Relaxed structures: Pnma SnS(100) on I4/mmm Bi2O2Se(103)

4 cells of SnS(100) on 2 of Bi2O2Se(103), with [010] along [010]; the film is strained by −2.0% and −4.6% in the plane and +2.6% along its normal. The learned potential PET-MAD placed the film on the substrate, for up to three pairs of terminations. DFT then relaxed up to 6 Å on each side of the interface, with the rest of the substrate held and the rest of the film rigid, and the same atoms of each slab alone.

The interface (32 Bi, 32 O, 32 S, 16 Se and 32 Sn atoms), relaxed in r2SCAN+rVV10:
144
Lattice="3.8845 0 0 0 16.8887 0 0 0 57.6" pbc="T T F"
O 1.914 6.685 7.061
O 3.856 15.13 7.061
Bi 1.919 4.446 7.591
Bi 3.861 12.89 7.591
Se 3.872 1.992 7.855
Bi 3.804 7.522 7.895
Se 1.93 10.436 7.855
Bi 1.862 15.966 7.895
O 3.864 5.377 8.4
O 1.922 13.822 8.4
O 1.933 4.138 9.785
O 3.875 12.583 9.785
Bi 1.938 1.848 10.189
Bi 3.88 10.293 10.189
Se 1.968 7.634 10.419
Se 0.026 16.078 10.419
Bi 3.873 4.982 10.739
Bi 1.931 13.427 10.739
O 3.877 2.798 11.207
O 1.934 11.242 11.207
O 1.942 1.405 12.57
O 0 9.85 12.57
Bi 0 7.597 13.106
Bi 1.942 16.041 13.106
Se 1.942 4.957 13.273
Se 0 13.402 13.273
Bi 0 2.318 13.441
Bi 1.942 10.763 13.441
O 0 0.065 13.976
O 1.942 8.509 13.976
O 0 7.169 15.382
O 1.942 15.614 15.382
Bi 0 4.916 15.918
Bi 1.942 13.361 15.918
Se 1.942 2.277 16.085
Se 0 10.721 16.085
Bi 1.942 8.082 16.252
Bi 0 16.527 16.252
O 1.942 5.829 16.788
O 0 14.274 16.788
O 0 4.489 18.194
O 1.942 12.933 18.194
Bi 0 2.236 18.729
Bi 1.942 10.68 18.729
Se 0 8.041 18.896
Se 1.942 16.485 18.896
Bi 1.942 5.402 19.064
Bi 0 13.846 19.064
O 1.942 3.149 19.599
O 0 11.593 19.599
O 0 1.809 21.005
O 1.942 10.253 21.005
Bi 1.942 8 21.541
Bi 0 16.444 21.541
Se 0 5.361 21.708
Se 1.942 13.805 21.708
Bi 1.942 2.721 21.875
Bi 0 11.166 21.875
O 1.942 0.469 22.411
O 0 8.913 22.411
O 1.959 7.586 23.79
O 3.874 15.953 23.786
Bi 1.976 5.385 24.32
Bi 3.874 13.772 24.312
Se 3.822 2.711 24.625
Se 1.951 11.099 24.57
Bi 0.012 8.541 24.712
Bi 1.936 16.886 24.767
O 0.022 6.248 25.199
O 1.934 14.627 25.235
O 1.985 4.923 26.584
O 3.879 13.386 26.649
Bi 2.139 2.784 27.048
Se 3.861 16.791 27.119
Se 1.977 8.249 27.224
Bi 3.876 11.238 27.242
Bi 0.049 6.015 27.432
Bi 1.941 14.324 27.463
O 1.941 12.089 27.917
O 0.036 3.543 28.091
Sn 0.043 3.321 30.334
Sn 0.033 7.68 30.392
Sn 0.037 16.081 30.377
S 1.98 5.193 30.539
Sn 0.036 11.749 30.477
S 1.981 0.938 30.681
S 1.975 9.437 30.823
S 1.977 13.487 30.793
S 0.034 7.263 32.931
S 0.034 11.441 33.015
S 0.035 15.72 33.004
S 0.035 3.108 33.229
Sn 1.977 5.436 33.212
Sn 1.979 1.356 33.398
Sn 1.976 9.665 33.425
Sn 1.977 13.983 33.401
Sn 0.036 0.414 36.101
Sn 0.036 4.636 36.101
Sn 0.036 8.858 36.101
Sn 0.036 13.081 36.101
S 1.976 2.898 36.472
S 1.976 7.12 36.472
S 1.976 11.342 36.472
S 1.976 15.564 36.472
S 0.028 0.785 38.714
S 0.028 5.007 38.714
S 0.028 9.229 38.714
S 0.028 13.451 38.714
Sn 1.971 2.525 39.086
Sn 1.971 6.747 39.086
Sn 1.971 10.969 39.086
Sn 1.971 15.192 39.086
Sn 0.024 3.426 41.824
Sn 0.024 7.648 41.824
Sn 0.024 11.87 41.824
Sn 0.024 16.093 41.824
S 1.97 0.941 42.21
S 1.97 5.163 42.21
S 1.97 9.385 42.21
S 1.97 13.607 42.21
S 0.025 3.051 44.435
S 0.025 7.274 44.435
S 0.025 11.496 44.435
S 0.025 15.718 44.435
Sn 1.967 1.313 44.82
Sn 1.967 5.535 44.82
Sn 1.967 9.757 44.82
Sn 1.967 13.98 44.82
Sn 0.025 0.538 47.604
Sn 0.025 4.76 47.604
Sn 0.025 8.982 47.604
Sn 0.025 13.204 47.604
S 1.968 2.996 47.978
S 1.968 7.218 47.978
S 1.968 11.44 47.978
S 1.968 15.662 47.978
S 0.014 0.896 50.168
S 0.014 5.118 50.168
S 0.014 9.34 50.168
S 0.014 13.562 50.168
Sn 1.958 2.681 50.563
Sn 1.958 6.903 50.563
Sn 1.958 11.126 50.563
Sn 1.958 15.348 50.563

The strained slab of Pnma SnS(100) alone (32 S and 32 Sn atoms), relaxed in r2SCAN+rVV10:
64
Lattice="3.8845 0 0 0 16.8887 0 0 0 33.6" pbc="T T F"
Sn 0.035 3.322 6.698
Sn 0.035 7.544 6.698
Sn 0.035 11.766 6.698
Sn 0.035 15.989 6.698
S 1.977 0.873 7.113
S 1.977 5.096 7.113
S 1.977 9.318 7.113
S 1.977 13.54 7.113
S 0.034 2.995 9.276
S 0.034 7.217 9.276
S 0.034 11.439 9.276
S 0.034 15.661 9.276
Sn 1.977 1.226 9.688
Sn 1.977 5.449 9.688
Sn 1.977 9.671 9.688
Sn 1.977 13.893 9.688
Sn 0.038 0.436 12.441
Sn 0.038 4.659 12.441
Sn 0.038 8.881 12.441
Sn 0.038 13.103 12.441
S 1.977 2.92 12.813
S 1.977 7.142 12.813
S 1.977 11.364 12.813
S 1.977 15.586 12.813
S 0.03 0.807 15.055
S 0.03 5.029 15.055
S 0.03 9.251 15.055
S 0.03 13.474 15.055
Sn 1.973 2.547 15.426
Sn 1.973 6.77 15.426
Sn 1.973 10.992 15.426
Sn 1.973 15.214 15.426
Sn 0.026 3.448 18.165
Sn 0.026 7.671 18.165
Sn 0.026 11.893 18.165
Sn 0.026 16.115 18.165
S 1.972 0.963 18.55
S 1.972 5.185 18.55
S 1.972 9.407 18.55
S 1.972 13.63 18.55
S 0.026 3.074 20.775
S 0.026 7.296 20.775
S 0.026 11.518 20.775
S 0.026 15.74 20.775
Sn 1.968 1.335 21.16
Sn 1.968 5.558 21.16
Sn 1.968 9.78 21.16
Sn 1.968 14.002 21.16
Sn 0.027 0.56 23.945
Sn 0.027 4.782 23.945
Sn 0.027 9.004 23.945
Sn 0.027 13.227 23.945
S 1.969 3.018 24.319
S 1.969 7.24 24.319
S 1.969 11.463 24.319
S 1.969 15.685 24.319
S 0.016 0.918 26.509
S 0.016 5.14 26.509
S 0.016 9.363 26.509
S 0.016 13.585 26.509
Sn 1.96 2.704 26.903
Sn 1.96 6.926 26.903
Sn 1.96 11.148 26.903
Sn 1.96 15.37 26.903
